Relaxed point defects in SrGaTaO5 (C2/c)

Each is one defect in a periodic cell, named by the atoms that it adds and removes. Nearby atoms may have rearranged, and its site needn't be the most stable one. Unless it was free, the lattice is the bulk crystal's, which may come from another functional.

Ga in place of one Ta atom (Ga11O50Sr10Ta9, charge -2), relaxed in r2SCAN:
80
Lattice="6.5251 4.6195 -6.8097 7.2991 4.6195 6.8667 10.3682 -4.6195 0.0428" pbc="T T T"
Sr 9.15 3.088 -5.155
Ga 12.669 1.721 -5.056
O 16.167 0.559 -5.048
O 4.64 2.75 -4.063
O 11.525 2.765 -4.054
O 10.078 5.182 -3.967
O 13.542 0.553 -3.927
Ta 8.449 0.001 -3.386
Ta 15.409 0.015 -3.436
Ta 11.865 4.625 -3.351
O 10.246 -0.556 -2.772
O 6.821 4.067 -2.792
O 8.806 1.849 -2.682
O 15.734 1.87 -2.679
O 13.683 4.081 -2.748
O 12.245 6.476 -2.682
O 7.662 -0.574 -1.68
O 14.618 -0.572 -1.651
Sr 4.167 1.573 -1.661
Sr 11.146 1.56 -1.675
Sr 18.072 1.566 -1.666
Ga 7.671 2.89 -1.665
Ga 14.6 2.903 -1.665
O 11.109 4.036 -1.661
Ga 11.108 -1.765 -1.629
Ga 21.549 2.931 -1.559
O 18.066 4.05 -1.641
Sr 14.528 6.232 -1.556
O 10.002 6.455 -0.659
O 9.972 -2.735 -0.611
O 5.1 -0.558 -0.576
O 12.031 -0.546 -0.554
O 6.532 1.854 -0.646
O 13.468 1.871 -0.63
O 16.929 6.468 -0.637
O 8.544 4.057 -0.538
O 15.482 4.065 -0.524
O 22.329 4.075 -0.398
Ta 6.903 -0.004 0.035
Ta 13.849 -0.007 0.014
Ta 10.347 4.628 0.083
Ta 17.292 4.625 0.061
O 1.872 0.547 0.489
O 8.713 0.555 0.62
O 15.653 0.562 0.634
O 12.165 5.165 0.649
O 7.266 -1.847 0.732
O 10.727 2.75 0.726
O 17.662 2.767 0.741
O 19.096 5.178 0.67
O 14.222 7.357 0.707
O 14.193 -1.835 0.757
Sr 9.665 -1.612 1.653
O 6.128 0.57 1.736
Ga 2.645 1.689 1.656
O 9.577 5.192 1.747
Ga 13.087 6.385 1.726
O 13.088 0.585 1.757
Ga 9.596 1.717 1.761
Ga 16.524 1.73 1.761
Sr 20.021 3.048 1.764
Sr 6.123 3.052 1.762
Sr 13.05 3.06 1.771
O 16.535 5.194 1.776
O 11.949 -1.855 2.778
O 10.512 0.539 2.844
O 8.461 2.75 2.775
O 15.39 2.771 2.779
O 17.375 0.552 2.887
O 13.952 5.176 2.866
Ta 12.33 -0.004 3.446
Ta 8.785 4.603 3.533
O 10.655 4.069 4.021
O 14.115 -0.564 4.065
O 12.67 1.856 4.149
O 19.555 1.87 4.158
O 8.032 4.059 5.144
Sr 15.045 1.531 5.249
Ga 11.525 2.899 5.15
Ga 7.3 4.62 6.863

Ga in place of one Ta atom (Ga11O50Sr10Ta9, charge -1, atomic moments summing to 0.9 μB), relaxed in r2SCAN:
80
Lattice="6.5251 4.6195 -6.8097 7.2991 4.6195 6.8667 10.3682 -4.6195 0.0428" pbc="T T T"
O 16.158 0.539 -5.071
Ga 12.667 1.726 -5.072
Sr 9.161 3.058 -5.122
O 4.634 2.75 -4.074
O 13.565 0.557 -3.961
O 11.532 2.759 -4.05
O 10.081 5.174 -3.961
Ta 8.448 0 -3.386
Ta 15.393 0.003 -3.407
Ta 11.882 4.615 -3.356
O 10.246 -0.559 -2.77
O 6.813 4.069 -2.796
O 13.691 4.08 -2.751
O 8.809 1.853 -2.692
O 15.732 1.862 -2.688
O 12.25 6.474 -2.688
O 7.66 -0.565 -1.682
O 14.605 -0.572 -1.661
Sr 4.22 1.576 -1.713
Sr 11.132 1.56 -1.661
Sr 18.063 1.568 -1.652
Ga 7.682 2.895 -1.669
Ga 14.602 2.898 -1.667
O 11.114 4.043 -1.659
Ga 11.104 -1.764 -1.628
Ga 21.514 2.903 -1.6
O 18.066 4.048 -1.64
Sr 14.54 6.227 -1.559
O 9.977 -2.749 -0.606
O 5.095 -0.547 -0.572
O 6.542 1.861 -0.65
O 13.467 1.861 -0.638
O 10.002 6.474 -0.636
O 16.93 6.465 -0.622
O 12.025 -0.55 -0.548
O 8.552 4.066 -0.542
O 15.481 4.058 -0.524
O 22.375 4.075 -0.48
Ga 0.003 0 -0.002
Ta 6.906 0.004 0.034
Ta 13.834 -0.005 0.021
Ta 10.361 4.626 0.075
Ta 17.29 4.616 0.061
O 1.824 0.546 0.573
O 8.714 0.562 0.62
O 15.643 0.554 0.637
O 12.171 5.17 0.643
O 14.194 -1.853 0.732
O 7.265 -1.845 0.717
O 10.728 2.759 0.734
O 17.653 2.758 0.746
O 19.101 5.167 0.667
O 14.218 7.369 0.702
Sr 9.654 -1.607 1.655
O 6.129 0.572 1.736
Ga 2.682 1.716 1.696
Sr 6.133 3.052 1.748
Ga 13.091 6.385 1.724
O 13.082 0.578 1.755
Ga 9.593 1.722 1.763
Ga 16.512 1.724 1.765
Sr 19.973 3.043 1.81
Sr 13.063 3.061 1.756
O 9.59 5.192 1.757
O 16.536 5.185 1.778
O 11.945 -1.853 2.783
O 10.505 0.54 2.847
O 8.463 2.758 2.784
O 15.386 2.766 2.788
O 17.382 0.55 2.893
O 13.951 5.18 2.865
Ta 12.313 0.005 3.452
Ta 8.801 4.617 3.502
O 14.114 -0.554 4.057
O 12.663 1.862 4.145
O 10.629 4.063 4.057
O 19.56 1.869 4.17
Sr 15.034 1.563 5.217
Ga 11.528 2.893 5.168
O 8.035 4.08 5.166

Ta in place of one O atom (Ga10O49Sr10Ta11, charge +1), loosely relaxed in r2SCAN:
80
Lattice="6.5251 4.6195 -6.8097 7.2991 4.6195 6.8667 10.3682 -4.6195 0.0428" pbc="T T T"
Ta 6.569 4.583 -6.79
Ga 12.64 1.724 -5.05
Sr 9.308 3.086 -5.125
O 16.156 0.512 -5.049
O 4.58 2.777 -4.041
O 11.539 2.782 -4.03
O 10.164 5.199 -3.959
O 13.544 0.564 -3.943
Ta 12.013 4.618 -3.367
Ta 8.444 0.029 -3.263
Ta 15.335 0.075 -3.277
O 13.802 4.061 -2.87
O 10.167 -0.695 -2.827
O 6.801 4.091 -2.771
O 12.349 6.502 -2.724
O 8.804 1.823 -2.633
O 15.689 1.868 -2.617
Sr 14.78 6.259 -1.959
O 17.74 3.998 -1.777
O 7.575 -0.704 -1.726
Sr 11.224 1.571 -1.718
Sr 18.111 1.572 -1.679
Ga 7.666 2.929 -1.663
O 11.254 4.065 -1.661
Ga 11.211 7.47 -1.672
Ga 11.118 -1.77 -1.627
O 14.581 -0.58 -1.629
Sr 4.174 1.603 -1.641
Ga 14.723 3.079 -1.419
O 13.443 1.817 -0.679
O 6.568 1.851 -0.667
O 9.993 -2.824 -0.614
O 11.991 -0.546 -0.569
O 8.64 4.082 -0.578
O 10.124 6.442 -0.602
O 16.876 6.522 -0.584
O 5.061 -0.501 -0.499
O 22.432 3.979 -0.45
Ta 6.892 0.003 0.034
Ta 10.416 4.59 -0.007
Ta 17.235 4.591 -0.015
Ta 13.789 0.078 0.064
O 8.746 0.487 0.526
O 1.839 0.52 0.597
O 15.633 0.532 0.616
O 10.717 2.721 0.625
O 12.492 4.996 0.602
O 7.253 -1.838 0.748
O 14.164 -1.833 0.736
O 17.785 2.74 0.682
O 19.071 5.22 0.654
O 14.25 7.258 0.707
Ta 14.762 4.491 0.88
Ga 9.547 1.709 1.622
Ga 16.512 1.796 1.61
O 6.212 0.611 1.719
Ga 2.727 1.716 1.722
Sr 6.096 3.091 1.712
Sr 9.539 -1.578 1.842
O 13.062 0.622 1.824
Sr 19.964 3.081 1.791
O 9.866 5.183 1.778
O 16.453 5.235 1.783
Ga 12.948 6.433 1.763
O 15.206 2.972 2.313
Sr 12.46 3.052 2.321
O 8.47 2.84 2.614
O 11.919 -1.863 2.756
O 10.51 0.676 2.816
O 17.472 0.658 2.768
O 13.929 5.203 2.847
Ta 8.832 4.67 3.395
Ta 12.27 -0.04 3.469
O 10.685 3.996 4.017
O 14.006 -0.618 4.184
O 19.566 1.858 4.18
O 12.635 1.749 4.357
O 8.089 4.083 5.1
Ga 11.506 2.905 5.287
Sr 14.829 1.439 5.497

Ta in place of one O atom (Ga10O49Sr10Ta11, charge +3), loosely relaxed in r2SCAN:
80
Lattice="6.5251 4.6195 -6.8097 7.2991 4.6195 6.8667 10.3682 -4.6195 0.0428" pbc="T T T"
O 16.197 0.436 -5.054
Ga 12.682 1.801 -4.995
Sr 9.139 3.19 -4.77
O 4.568 2.764 -3.957
O 11.479 2.799 -4.043
O 13.579 0.591 -3.945
O 10.105 5.264 -3.893
Ta 11.95 4.639 -3.356
Ta 8.52 -0.078 -3.251
Ta 15.382 0.108 -3.257
O 13.741 3.997 -2.886
O 10.254 -0.654 -2.781
O 6.852 4.066 -2.786
O 12.356 6.504 -2.738
O 8.777 1.773 -2.617
O 15.686 1.881 -2.555
O 7.491 -0.668 -1.785
Sr 18.168 1.532 -1.729
Sr 11.232 1.581 -1.695
O 17.784 3.956 -1.735
O 11.231 4.076 -1.657
Ga 11.209 7.466 -1.672
Ga 11.17 -1.767 -1.598
O 14.601 -0.582 -1.619
Sr 4.122 1.562 -1.57
Ga 7.654 2.881 -1.628
Ga 14.625 3.138 -1.378
O 6.5 1.824 -0.679
O 13.466 1.832 -0.662
O 9.994 -2.837 -0.65
O 16.587 6.301 -0.556
O 10.104 6.445 -0.597
O 5.021 -0.634 -0.457
O 11.996 -0.544 -0.525
O 8.655 4.034 -0.548
O 22.439 3.962 -0.436
Ta 6.842 -0.004 0.044
Ta 13.812 0.071 0.049
Ta 17.499 4.52 0.03
Ta 10.415 4.596 0.02
O 8.709 0.501 0.474
O 1.844 0.507 0.575
O 10.823 2.739 0.637
O 12.489 5.086 0.566
Ta 14.934 5.24 0.628
O 19.172 5.293 0.612
O 7.282 -1.825 0.746
O 14.158 -1.827 0.743
O 15.616 0.546 0.658
O 17.668 2.746 0.736
O 14.288 7.176 0.666
Ga 9.614 1.703 1.525
O 6.17 0.606 1.721
Ga 2.695 1.738 1.704
Ga 16.459 1.74 1.743
Sr 6.096 3.089 1.685
Ga 12.828 6.478 1.743
Sr 9.537 -1.592 1.811
O 13.049 0.628 1.832
O 9.902 5.213 1.809
O 16.581 5.243 1.804
Sr 19.998 3.071 1.89
Sr 12.717 3.065 2.222
O 8.502 2.885 2.456
O 15.3 2.923 2.537
O 14.138 5.247 2.521
O 11.878 -1.855 2.738
O 10.41 0.621 2.821
O 17.471 0.63 2.811
Ta 12.252 -0.037 3.43
Ta 8.845 4.65 3.387
O 10.615 3.937 4.08
O 13.967 -0.621 4.196
O 19.565 1.839 4.191
Sr 8.331 1.527 4.4
O 12.487 1.729 4.382
O 8.072 3.982 5.072
Ga 11.345 2.832 5.359
Sr 14.76 1.443 5.482
Ta 7.347 4.613 6.802

Ta in place of one O atom (Ga10O49Sr10Ta11, charge +5), loosely relaxed in r2SCAN:
80
Lattice="6.5251 4.6195 -6.8097 7.2991 4.6195 6.8667 10.3682 -4.6195 0.0428" pbc="T T T"
Ga 12.58 1.739 -5.159
Sr 9.269 3.009 -5.221
O 16.301 0.644 -4.9
O 11.485 2.731 -4.059
O 4.697 2.778 -4.08
O 13.573 0.606 -3.998
O 10.033 5.175 -4.044
Ta 15.251 -0.05 -3.534
Ta 8.383 0.04 -3.384
Ta 11.858 4.588 -3.378
O 10.222 -0.508 -2.865
O 8.68 1.97 -2.766
O 13.58 3.975 -2.74
O 12.211 6.439 -2.647
O 17.003 0.024 -2.242
Sr 19.019 1.505 -2.2
Ga 14.777 2.937 -1.882
Ga 11.045 -1.74 -1.787
Sr 11.013 1.639 -1.759
O 7.702 -0.537 -1.663
Sr 4.254 1.554 -1.703
O 18.002 3.849 -1.653
O 10.911 4.109 -1.714
Sr 14.544 6.199 -1.734
O 14.731 -0.368 -1.561
Ga 7.726 2.933 -1.514
Ga 21.609 2.959 -1.511
Ta 16.128 0.992 -0.781
O 15.415 4.206 -0.669
O 16.937 6.457 -0.681
O 10.019 -2.757 -0.648
O 5.096 -0.55 -0.567
O 11.89 -0.484 -0.631
O 6.51 1.904 -0.635
O 8.479 4.223 -0.479
O 10.169 6.534 -0.46
O 14.09 1.758 -0.403
O 22.366 4.16 -0.367
Ta 17.176 4.678 -0.064
Ta 6.895 0.015 0.031
Ta 10.418 4.616 0.113
Ta 13.539 -0.12 0.164
O 17.161 2.288 0.316
O 1.864 0.497 0.458
O 14.138 -1.884 0.601
O 8.675 0.627 0.622
O 12.22 5.108 0.642
O 7.246 -1.855 0.695
O 10.743 2.745 0.696
O 18.997 5.083 0.687
O 14.187 7.411 0.753
O 15.603 0.272 0.908
Sr 9.672 -1.48 1.51
Ga 2.665 1.674 1.571
O 6.093 0.532 1.747
O 16.442 5.053 1.697
Ga 13.119 6.291 1.705
O 12.975 0.596 1.774
Ga 9.608 1.737 1.766
Sr 13.058 3.049 1.811
Sr 19.901 3.02 1.754
O 9.589 5.199 1.77
Sr 6.166 2.937 1.915
Ga 16.443 1.679 1.996
O 11.943 -1.801 2.574
O 8.499 2.788 2.794
O 10.44 0.537 2.907
O 15.311 2.761 2.863
O 13.872 5.169 2.932
O 17.399 0.577 3.015
Ta 12.216 -0.026 3.533
Ta 8.882 4.626 3.469
O 14.01 -0.675 4.131
O 10.65 4.083 4.063
O 12.636 1.797 4.172
O 19.595 1.892 4.173
Ga 11.564 2.924 5.143
O 8.005 4.032 5.148
Sr 14.93 1.577 5.234
Ta 7.345 4.62 6.813

Ta in place of one O atom (Ga10O49Sr10Ta11, charge +7), loosely relaxed in r2SCAN:
80
Lattice="6.5251 4.6195 -6.8097 7.2991 4.6195 6.8667 10.3682 -4.6195 0.0428" pbc="T T T"
Ga 12.614 1.76 -5.208
Sr 9.202 2.97 -5.086
O 16.219 0.567 -4.964
O 11.533 2.809 -4.187
O 13.459 0.577 -4.01
O 4.779 2.819 -4.032
O 10.028 5.168 -3.876
Ta 15.163 0.05 -3.503
Ta 11.919 4.663 -3.461
O 10.273 -0.719 -2.962
O 12.311 6.49 -2.778
O 8.939 1.738 -2.674
O 13.63 4.068 -2.68
O 16.19 1.561 -2.495
Sr 14.888 6.102 -2.17
Sr 11.363 1.42 -2.052
Sr 18.682 1.4 -2.077
Ga 11.094 -1.857 -1.778
Sr 4.301 1.576 -1.767
O 7.678 -0.623 -1.652
O 17.848 3.859 -1.674
O 11.368 3.936 -1.613
Ga 11.267 7.474 -1.639
O 14.664 -0.169 -1.546
Ga 8.254 2.213 -1.047
Ga 13.25 3.867 -0.878
Ta 15.533 1.983 -0.769
O 10.04 -2.856 -0.671
O 6.5 1.798 -0.676
O 11.943 -0.622 -0.603
O 13.551 1.984 -0.556
O 15.259 3.91 -0.581
O 8.672 3.955 -0.604
O 10.203 6.36 -0.589
O 16.844 6.39 -0.612
O 5.021 -0.601 -0.47
O 22.427 4.031 -0.445
Ta 6.79 -0.087 -0.024
Ta 17.269 4.642 0.033
Ta 10.396 4.506 0.069
Ta 13.579 -0.155 0.187
O 8.755 0.859 0.285
O 17.179 2.531 0.406
O 1.87 0.464 0.541
O 12.511 4.945 0.501
O 7.314 -1.882 0.675
O 14.188 -1.879 0.694
O 15.523 0.659 0.695
O 10.891 2.712 0.685
O 19.02 5.074 0.653
O 14.229 7.381 0.787
Sr 9.721 -1.536 1.503
Ga 9.702 1.706 1.647
Ga 2.695 1.635 1.65
Sr 19.974 2.943 1.722
Sr 6.228 3.056 1.669
O 16.416 5.014 1.706
Ga 13.177 6.261 1.727
O 6.322 0.557 1.765
O 13.006 0.591 1.81
O 9.928 5.16 1.789
Ga 16.478 1.729 1.99
Sr 12.805 3.049 2.286
O 11.944 -1.85 2.62
O 8.571 2.833 2.588
O 17.562 0.568 2.797
O 10.414 0.538 2.868
O 15.259 2.677 2.906
O 13.926 5.179 2.992
Ta 8.945 4.591 3.444
Ta 12.229 -0.097 3.545
Ta 15.727 4.542 3.494
O 10.748 3.979 4.023
O 19.664 1.827 4.137
O 13.949 -0.727 4.186
O 12.598 1.691 4.353
O 8.133 3.966 5.098
Sr 14.971 1.472 5.246
Ga 11.481 2.843 5.247
Ta 7.38 4.519 6.799

Ta in place of one O atom (Ga10O49Sr10Ta11, charge -1), loosely relaxed in r2SCAN:
80
Lattice="6.5251 4.6195 -6.8097 7.2991 4.6195 6.8667 10.3682 -4.6195 0.0428" pbc="T T T"
Ga 12.666 1.736 -5.073
Sr 9.314 3.063 -5.112
O 16.121 0.507 -5.044
O 4.507 2.816 -4.046
O 11.566 2.787 -4.044
O 10.172 5.18 -3.971
O 13.509 0.591 -3.898
Ta 8.455 0.001 -3.367
Ta 12.036 4.613 -3.359
Ta 15.317 0.124 -3.262
O 10.229 -0.671 -2.775
O 6.767 4.094 -2.766
O 8.815 1.862 -2.705
O 13.77 4.059 -2.721
O 12.348 6.511 -2.731
O 15.645 1.884 -2.551
Sr 14.839 6.246 -1.976
O 17.756 4.008 -1.777
O 7.615 -0.697 -1.71
Sr 11.162 1.526 -1.724
Sr 4.239 1.579 -1.719
Ga 7.693 2.924 -1.702
O 11.192 4.064 -1.673
Ga 11.195 7.461 -1.678
Ga 11.085 -1.792 -1.605
O 14.568 -0.632 -1.639
Sr 18.037 1.573 -1.621
Ga 14.656 3.108 -1.161
O 13.373 1.694 -0.754
O 6.597 1.865 -0.664
O 10.049 6.453 -0.661
O 9.968 -2.877 -0.609
O 8.596 4.082 -0.566
O 16.967 6.594 -0.612
O 11.945 -0.635 -0.471
O 5.111 -0.483 -0.546
O 22.406 3.951 -0.432
Ta 6.948 0.007 -0.007
Ta 13.766 0.006 0.04
Ta 10.401 4.62 -0.001
Ta 17.251 4.652 -0.011
Ta 13.85 9.155 0.078
O 8.793 0.51 0.516
O 19.236 5.243 0.543
O 1.798 0.492 0.636
O 15.596 0.535 0.621
O 10.711 2.742 0.621
O 12.302 5.092 0.643
O 14.186 -1.909 0.712
O 17.762 2.726 0.672
O 14.234 7.183 0.704
O 7.312 -1.811 0.777
Ta 14.835 4.73 0.909
Ga 9.573 1.728 1.632
Ga 16.486 1.805 1.619
O 6.252 0.588 1.732
Ga 2.725 1.693 1.725
Sr 6.113 3.075 1.682
O 9.721 5.233 1.746
Sr 9.589 -1.578 1.816
O 13.053 0.54 1.801
Sr 19.913 3.124 1.799
Ga 12.874 6.447 1.794
O 16.727 5.207 1.856
Sr 12.687 2.97 2.059
O 15.262 2.931 2.452
O 8.467 2.834 2.614
O 11.928 -1.888 2.776
O 10.482 0.649 2.824
O 17.43 0.644 2.79
O 13.877 5.284 2.902
Ta 8.818 4.679 3.389
Ta 12.267 -0.042 3.479
O 10.672 4.029 3.974
O 14.021 -0.599 4.178
O 19.556 1.839 4.215
O 12.66 1.783 4.251
O 8.065 4.056 5.113
Ga 11.565 2.95 5.196
Sr 14.797 1.445 5.513

Ta in place of one O atom (Ga10O49Sr10Ta11, charge -3), loosely relaxed in r2SCAN:
80
Lattice="6.5251 4.6195 -6.8097 7.2991 4.6195 6.8667 10.3682 -4.6195 0.0428" pbc="T T T"
O 16.123 0.524 -5.051
Ga 12.646 1.735 -5.091
Sr 9.249 3.079 -5.04
O 4.47 2.806 -4.051
O 11.559 2.823 -4.076
O 13.538 0.613 -3.928
O 10.164 5.213 -3.947
Ta 12.046 4.647 -3.407
Ta 15.314 0.083 -3.285
O 10.458 -0.55 -2.942
O 13.814 4.051 -2.912
O 6.766 4.067 -2.774
O 8.843 1.81 -2.729
O 12.38 6.511 -2.698
O 15.674 1.856 -2.582
Sr 14.863 6.206 -1.962
Sr 11.113 1.554 -1.771
Ga 7.722 2.843 -1.76
O 17.817 3.997 -1.763
Ga 11.08 -1.745 -1.682
O 7.558 -0.548 -1.723
Sr 4.207 1.566 -1.654
O 11.279 4.093 -1.67
Ga 11.204 7.471 -1.678
O 14.556 -0.635 -1.646
Sr 18.012 1.547 -1.55
Ga 14.647 3.09 -1.332
O 13.366 1.687 -0.881
O 6.581 1.901 -0.652
O 10.066 6.453 -0.659
O 10 -2.817 -0.622
O 8.646 4.047 -0.624
O 16.939 6.532 -0.604
O 11.911 -0.612 -0.487
O 5.073 -0.494 -0.456
O 22.446 4.018 -0.52
Ta 6.93 0.023 -0.021
Ta 13.726 0.054 0.02
Ta 10.414 4.619 -0.013
Ta 17.24 4.551 0.031
Ta 13.87 9.198 0.055
O 8.783 0.48 0.547
O 1.82 0.528 0.633
O 15.515 0.589 0.629
O 10.729 2.731 0.615
O 12.356 5.085 0.631
O 14.175 -1.86 0.723
O 7.28 -1.82 0.734
O 17.69 2.676 0.665
O 19.132 5.176 0.662
O 14.177 7.309 0.766
Ta 14.751 4.619 0.852
Ga 15.756 2.361 1.305
Ga 9.61 1.687 1.629
O 6.221 0.681 1.715
Ga 2.733 1.72 1.728
Sr 6.14 3.194 1.664
Sr 9.546 -1.584 1.849
O 12.99 0.617 1.785
O 9.819 5.195 1.756
O 16.601 5.336 1.796
Ga 12.884 6.458 1.812
Sr 19.705 3.086 1.985
Sr 12.542 3.07 2.244
O 8.54 2.762 2.649
O 11.914 -1.883 2.767
O 17.574 0.45 2.811
O 10.487 0.614 2.847
O 13.934 5.289 2.832
O 15.726 2.432 3.302
Ta 15.793 4.378 3.367
Ta 8.833 4.631 3.396
Ta 12.29 -0.051 3.481
O 10.826 4.009 3.992
O 14.054 -0.632 4.108
O 12.667 1.74 4.32
O 19.586 1.808 4.254
O 8.174 4.016 5.176
Ga 11.561 2.912 5.277
Sr 14.919 1.512 5.357

Ta in place of one O atom (Ga10O49Sr10Ta11, charge +2, atomic moments summing to 0.6 μB), loosely relaxed in r2SCAN:
80
Lattice="6.5251 4.6195 -6.8097 7.2991 4.6195 6.8667 10.3682 -4.6195 0.0428" pbc="T T T"
O 16.17 0.464 -5.048
Ga 12.695 1.795 -5.023
Sr 9.207 3.156 -4.884
O 11.503 2.796 -4.053
O 13.571 0.594 -3.943
O 4.557 2.758 -3.938
O 10.099 5.24 -3.911
Ta 8.509 -0.079 -3.261
Ta 15.378 0.12 -3.262
Ta 11.95 4.635 -3.339
O 13.722 3.985 -2.859
O 6.825 4.068 -2.78
O 10.269 -0.589 -2.745
O 8.775 1.801 -2.658
O 12.348 6.503 -2.725
O 15.677 1.878 -2.538
O 7.492 -0.584 -1.752
Sr 18.159 1.521 -1.742
Sr 11.224 1.591 -1.703
O 17.813 3.946 -1.744
O 11.192 4.082 -1.659
Ga 11.198 7.479 -1.67
Ga 11.159 -1.753 -1.595
O 14.584 -0.588 -1.625
Sr 4.127 1.561 -1.583
Ga 7.661 2.883 -1.642
Ga 14.63 3.157 -1.319
O 6.505 1.845 -0.661
O 10.004 -2.834 -0.642
O 13.446 1.831 -0.629
O 16.679 6.345 -0.566
O 10.065 6.468 -0.615
O 5.02 -0.616 -0.455
O 11.986 -0.543 -0.508
O 8.631 4.046 -0.55
O 22.411 4.015 -0.467
Ta 13.812 0.049 0.036
Ta 17.492 4.511 0.018
Ta 10.399 4.627 0.034
Ta 6.843 0.006 0.056
O 8.711 0.506 0.504
O 1.83 0.507 0.579
O 10.808 2.754 0.634
O 12.365 5.141 0.573
Ta 14.949 5.242 0.582
O 19.154 5.279 0.633
O 7.288 -1.832 0.71
O 14.161 -1.845 0.736
O 15.599 0.562 0.679
O 17.657 2.728 0.742
O 14.225 7.223 0.737
Ga 9.622 1.715 1.539
O 6.176 0.615 1.741
Ga 2.688 1.729 1.705
Sr 6.099 3.087 1.691
Sr 9.547 -1.591 1.787
O 13.04 0.579 1.811
Ga 16.476 1.726 1.777
O 9.826 5.237 1.799
O 16.571 5.151 1.796
Ga 12.835 6.439 1.799
Sr 20 3.084 1.88
Sr 12.863 3.008 2.007
O 8.507 2.888 2.467
O 14.112 5.162 2.529
O 11.877 -1.86 2.736
O 10.407 0.614 2.827
O 17.452 0.582 2.84
O 15.381 2.732 2.857
Ta 12.257 -0.029 3.431
Ta 8.842 4.646 3.408
O 10.606 3.972 4.089
O 13.985 -0.611 4.163
O 19.548 1.848 4.194
O 12.526 1.76 4.31
Sr 8.359 1.502 4.404
O 8.066 3.965 5.096
Sr 14.865 1.513 5.307
Ga 11.395 2.845 5.312
Ta 7.328 4.588 6.817

Ta in place of one O atom (Ga10O49Sr10Ta11, charge +4, atomic moments summing to 0.7 μB), loosely relaxed in r2SCAN:
80
Lattice="6.5251 4.6195 -6.8097 7.2991 4.6195 6.8667 10.3682 -4.6195 0.0428" pbc="T T T"
O 16.174 0.452 -5.071
Ga 12.709 1.805 -5.01
Sr 9.155 3.202 -4.792
O 11.491 2.801 -4.071
O 13.562 0.586 -3.942
O 4.534 2.773 -3.927
O 10.101 5.263 -3.889
Ta 11.94 4.649 -3.35
Ta 15.376 0.118 -3.268
Ta 8.512 -0.105 -3.235
O 10.276 -0.608 -2.792
O 13.717 3.986 -2.844
O 6.848 4.063 -2.818
O 8.774 1.773 -2.659
O 12.359 6.5 -2.73
O 15.692 1.89 -2.568
O 7.451 -0.606 -1.779
Sr 18.153 1.532 -1.757
Sr 11.277 1.587 -1.729
Ga 7.619 2.852 -1.671
O 17.773 3.956 -1.714
O 11.192 4.082 -1.655
Ga 11.204 7.462 -1.667
Ga 11.198 -1.739 -1.618
O 14.622 -0.559 -1.608
Sr 4.109 1.569 -1.523
Ga 14.643 3.112 -1.403
O 10.016 -2.809 -0.674
O 6.492 1.821 -0.671
O 13.486 1.86 -0.625
O 10.109 6.432 -0.581
O 12.017 -0.528 -0.531
O 8.585 4.027 -0.538
O 22.459 3.994 -0.49
O 16.557 6.298 -0.52
O 4.993 -0.637 -0.397
Ta 17.521 4.54 0.026
Ta 10.319 4.557 -0.008
Ta 6.83 -0.01 0.063
Ta 13.83 0.08 0.06
O 8.701 0.488 0.481
O 12.654 5.107 0.493
O 1.842 0.527 0.58
O 10.824 2.733 0.608
Ta 14.789 5.334 0.601
O 19.144 5.255 0.628
O 7.286 -1.853 0.696
O 15.622 0.57 0.681
O 14.251 7.232 0.727
O 14.168 -1.807 0.767
O 17.629 2.783 0.756
Ga 9.63 1.686 1.508
O 6.194 0.614 1.749
Sr 6.131 3.098 1.67
O 16.429 5.097 1.716
Ga 13.065 -2.871 1.754
Sr 9.56 -1.593 1.761
O 13.044 0.637 1.842
Ga 16.463 1.738 1.789
O 10.016 5.195 1.819
Ga 12.745 6.466 1.776
Sr 19.964 3.051 1.924
Sr 12.69 3.057 2.234
O 8.543 2.89 2.444
O 14.107 5.212 2.51
O 11.873 -1.854 2.748
O 10.411 0.616 2.823
O 17.55 0.626 2.769
O 15.325 2.756 2.81
Ta 12.259 -0.037 3.426
Ta 8.891 4.636 3.4
O 10.662 3.936 4.087
O 13.953 -0.637 4.199
O 19.582 1.839 4.188
Sr 8.347 1.504 4.348
O 12.478 1.713 4.413
O 8.117 3.973 5.076
Sr 14.849 1.487 5.321
Ga 11.358 2.838 5.38
Ta 7.342 4.647 6.79
